Relaxed structures: Pmmn Ag3Sn(001) on Fm-3m MgO(100)

3 cells of Ag3Sn(001) on 10 of MgO(100), with [010] along [011]; the film is strained by +3.5% and −1.7% in the plane and −0.7% along its normal. The learned potential PET-MAD placed the film on the substrate, for up to three pairs of terminations. DFT then relaxed up to 6 Å on each side of the interface, with the rest of the substrate held and the rest of the film rigid, and the same atoms of each slab alone.

The strained slab of Pmmn Ag3Sn(001) alone (54 Ag and 18 Sn atoms), relaxed in r2SCAN+rVV10:
72
Lattice="5.9181 0 0 0 14.7953 0 0 0 26.88" pbc="T T F"
Sn 4.435 2.477 6.616
Sn 4.435 7.409 6.616
Sn 4.436 12.341 6.616
Ag 1.477 2.476 6.809
Ag 1.477 7.408 6.809
Ag 1.476 12.34 6.809
Ag 2.989 0.01 7.452
Ag 5.882 0.01 7.451
Ag 2.989 4.942 7.452
Ag 5.882 4.942 7.451
Ag 2.989 9.874 7.452
Ag 5.882 9.874 7.451
Ag 2.981 2.473 9.19
Ag 5.89 2.473 9.19
Ag 2.981 7.405 9.19
Ag 5.891 7.405 9.19
Ag 2.981 12.337 9.19
Ag 5.89 12.337 9.19
Sn 1.477 0.006 9.974
Ag 4.436 0.006 10.003
Sn 1.477 4.938 9.974
Ag 4.436 4.938 10.002
Sn 1.477 9.87 9.974
Ag 4.436 9.869 10.002
Sn 4.436 2.469 11.731
Sn 4.436 7.401 11.731
Sn 4.436 12.333 11.731
Ag 1.476 2.47 11.757
Ag 1.476 7.401 11.757
Ag 1.476 12.333 11.757
Ag 2.958 0.003 12.602
Ag 5.912 0.004 12.602
Ag 2.958 4.934 12.602
Ag 5.912 4.936 12.602
Ag 2.958 9.866 12.602
Ag 5.912 9.868 12.602
Ag 0 2.468 14.273
Ag 2.954 2.47 14.274
Ag 0 7.4 14.273
Ag 2.954 7.402 14.274
Ag 0 12.332 14.273
Ag 2.954 12.334 14.274
Sn 1.476 0.003 15.145
Ag 4.435 0.003 15.118
Sn 1.476 4.934 15.145
Ag 4.435 4.935 15.118
Sn 1.476 9.866 15.145
Ag 4.435 9.867 15.118
Sn 4.435 2.467 16.848
Sn 4.435 7.399 16.848
Sn 4.435 12.331 16.848
Ag 1.478 2.471 16.903
Ag 1.478 7.403 16.903
Ag 1.478 12.335 16.903
Ag 0.021 0.003 17.703
Ag 2.925 0.005 17.706
Ag 0.021 4.935 17.703
Ag 2.925 4.937 17.706
Ag 0.021 9.867 17.703
Ag 2.925 9.869 17.706
Ag 0.021 2.473 19.442
Ag 2.931 2.476 19.447
Ag 0.021 7.404 19.442
Ag 2.931 7.408 19.447
Ag 0.021 12.336 19.442
Ag 2.931 12.34 19.447
Ag 4.437 0.005 20.099
Ag 4.437 4.936 20.099
Ag 4.437 9.868 20.099
Sn 1.474 0.015 20.326
Sn 1.474 4.946 20.326
Sn 1.474 9.878 20.326
